Relaxed structures from a DFT study of the aqueous cleavage of the Si-O bond of Si(CH2SiH3)(OH)2-OSiH3 (a cluster model of a low-k film or a silane's monolayer) by OH⁻; 3 further explicit waters

They can include metastable forms and fragments. Learned potentials proposed many of the starting structures.

The reactants' complex (1 C, 17 H, 7 O and 3 Si atoms, charge -1, singlet), relaxed in B3LYP-D4 in a continuum of water:
28
pbc="F F F"
O 0.434 -0.498 0.709
Si -0.193 0.918 0.297
O 0.616 2.206 0.959
C -1.978 1.125 0.78
Si -3.159 -0.188 0.171
O -0.109 1.112 -1.357
Si 0.445 0.416 -2.731
O -0.454 -1.651 2.927
O 3.027 -0.735 0.45
O 3.336 1.97 0.535
O -0.152 -2.669 -0.713
H -0.12 -1.204 2.094
H 1.596 2.202 0.826
H -2.334 2.104 0.413
H -2.043 1.155 1.882
H -2.837 -1.518 0.754
H -3.11 -0.319 -1.31
H -4.564 0.133 0.545
H -0.597 -0.453 -3.334
H 1.66 -0.399 -2.476
H 0.784 1.49 -3.698
H -1.35 -1.938 2.702
H 3.179 -1.1 -0.434
H 2.021 -0.683 0.542
H 3.332 0.98 0.449
H 3.579 2.297 -0.344
H -1.054 -2.911 -0.459
H 0.045 -1.843 -0.182

The products' complex (1 C, 17 H, 7 O and 3 Si atoms, charge -1, singlet), relaxed in B3LYP-D4 in a continuum of water:
28
pbc="F F F"
O 2.142 0.24 0.606
Si 1.282 0.196 -0.802
O 0.317 1.533 -0.925
C 2.475 0.224 -2.215
Si 1.761 0.136 -3.943
O -1.344 -1.244 1.093
Si -2.364 -2.437 1.465
O -0.763 2.269 2.95
O 0.364 -1.165 -0.865
O 0.52 -0.246 2.722
O -1.889 1.255 0.671
H -1.24 2.021 2.12
H -0.521 1.521 -0.4
H 3.073 1.15 -2.142
H 3.18 -0.617 -2.094
H 0.842 1.274 -4.205
H 2.842 0.184 -4.963
H 1.001 -1.124 -4.149
H -2.132 -2.982 2.838
H -2.252 -3.598 0.528
H -3.794 -2 1.424
H -0.172 2.992 2.691
H -0.322 -1.27 -0.127
H -1.791 0.258 0.837
H 0.151 0.641 2.926
H -0.201 -0.681 2.182
H -2.787 1.397 0.338
H 1.619 0.075 1.438

An intermediate (1 C, 17 H, 7 O and 3 Si atoms, charge -1, singlet), relaxed in B3LYP-D4 in a continuum of water:
28
pbc="F F F"
O 0.578 1.031 -1.089
Si 0.08 -0.351 -0.219
O -0.53 -0.262 1.381
C 0.188 -2.06 -1.02
Si -0.522 -3.42 0.038
O -1.583 -0.064 -0.803
Si -2.213 0.473 -2.197
O 2.864 1.668 1.705
O -0.466 3.322 0.176
O 0.264 2.094 2.635
O 1.742 -0.421 0.474
H 1.53 1.195 -1.018
H -1.497 -0.201 1.368
H 1.234 -2.327 -1.245
H -0.371 -2.071 -1.971
H -0.463 -4.744 -0.644
H -1.948 -3.168 0.378
H 0.226 -3.559 1.318
H -3.633 0.036 -2.291
H -2.202 1.959 -2.305
H -1.5 -0.062 -3.393
H 3.125 2.301 1.019
H -0.264 3.024 1.09
H -0.152 2.568 -0.369
H 1.224 2.076 2.416
H -0.053 1.232 2.276
H 2.472 0.892 1.208
H 1.869 -1.161 1.083
